Relaxed surfaces of Ti2Ta3B6 (Amm2)

Miller indices refer to the conventional cell with roughly a = 3.3 Å, b = 3.1 Å, c = 22.4 Å. A slab's termination, or an adsorbate's site, needn't be the most stable one. Unless it was free, the lattice is the bulk crystal's, which may come from another functional.

A (001) slab (6 B, 3 Ta and 2 Ti atoms), relaxed in RPBE with the first 5 atoms held:
11
Lattice="3.1208 0 0 0 3.2988 0 0 0 24.4514" pbc="T T F"
Ta 0 1.649 6.208
B 1.56 0 6.975
B 0 0 7.938
Ta 1.56 1.649 8.742
Ta 0 0 10.621
B 1.56 1.649 11.347
B 0 1.649 12.297
Ti 1.56 0 13.176
B 0 1.649 14.08
B 1.56 1.649 14.976
Ti 0 0 15.652

A (001) slab with O added as an adsorbate (24 B, 1 O, 12 Ta and 8 Ti atoms), relaxed in RPBE with the first 24 atoms held:
45
Lattice="0 6.5977 0 -6.2416 -3.2988 0 0 0 24.4514" pbc="T T F"
Ti -3.121 0 6.265
Ti 0 0 6.265
Ti -3.121 3.299 6.265
Ti 0 3.299 6.265
B -4.681 -1.649 6.944
B -4.681 1.649 6.944
B -1.56 1.649 6.944
B -1.56 4.948 6.944
B -3.121 -1.649 7.838
B -3.121 1.649 7.838
B 0 1.649 7.838
B 0 4.948 7.838
Ti -4.681 0 8.751
Ti -1.56 0 8.751
Ti -4.681 3.299 8.751
Ti -1.56 3.299 8.751
B -3.121 -1.649 9.613
B -3.121 1.649 9.613
B 0 1.649 9.613
B 0 4.948 9.613
B -4.681 -1.649 10.571
B -4.681 1.649 10.571
B -1.56 1.649 10.571
B -1.56 4.948 10.571
Ta -6.238 -0.001 11.303
Ta -3.124 0.001 11.303
Ta -6.238 3.3 11.303
Ta -3.124 3.298 11.303
Ta -4.681 -1.649 13.199
Ta -4.682 1.649 13.199
Ta -1.56 1.649 13.166
Ta -1.56 4.948 13.169
B -6.236 -3.288 13.959
B -6.236 -0.011 13.959
B -3.127 0.011 13.959
B -3.127 3.288 13.959
B -1.56 -0.033 14.889
B -1.56 3.332 14.889
B -4.681 0 15
B -4.681 3.299 15
Ta -3.119 4.948 15.653
Ta -0.001 4.948 15.653
Ta -2.987 1.649 15.805
Ta -0.134 1.649 15.805
O -1.56 1.649 17.199

A (001) slab with O added as an adsorbate (24 B, 1 O, 12 Ta and 8 Ti atoms), relaxed in RPBE with the first 20 atoms held:
45
Lattice="0 6.5977 0 -6.2416 -3.2988 0 0 0 24.4514" pbc="T T F"
Ta -3.121 -1.649 6.208
Ta -3.121 1.649 6.208
Ta 0 1.649 6.208
Ta 0 4.948 6.208
B -4.681 0 6.975
B -1.56 0 6.975
B -4.681 3.299 6.975
B -1.56 3.299 6.975
B -3.121 0 7.938
B 0 0 7.938
B -3.121 3.299 7.938
B 0 3.299 7.938
Ta -4.681 -1.649 8.742
Ta -4.681 1.649 8.742
Ta -1.56 1.649 8.742
Ta -1.56 4.948 8.742
Ta -3.121 0 10.621
Ta 0 0 10.621
Ta -3.121 3.299 10.621
Ta 0 3.299 10.621
B -4.681 -1.646 11.36
B -4.681 1.646 11.36
B -1.56 1.649 11.361
B -1.56 4.948 11.361
B -3.112 1.646 12.307
B -0.008 1.653 12.307
B -0.008 4.945 12.307
B -3.112 4.952 12.307
Ti -4.681 0 13.187
Ti -1.567 0 13.206
Ti -4.681 3.299 13.16
Ti -1.554 3.299 13.206
B -3.108 1.649 14.094
B -0.012 1.649 14.094
B -3.108 4.948 14.094
B -0.012 4.948 14.094
B -4.681 -1.712 14.903
B -4.681 1.712 14.903
B -1.56 1.649 15.027
B -1.56 4.948 15.027
Ti -6.221 3.299 15.641
Ti -3.141 3.299 15.641
Ti -6.052 0 15.813
Ti -3.311 0 15.813
O -4.681 0 17.132
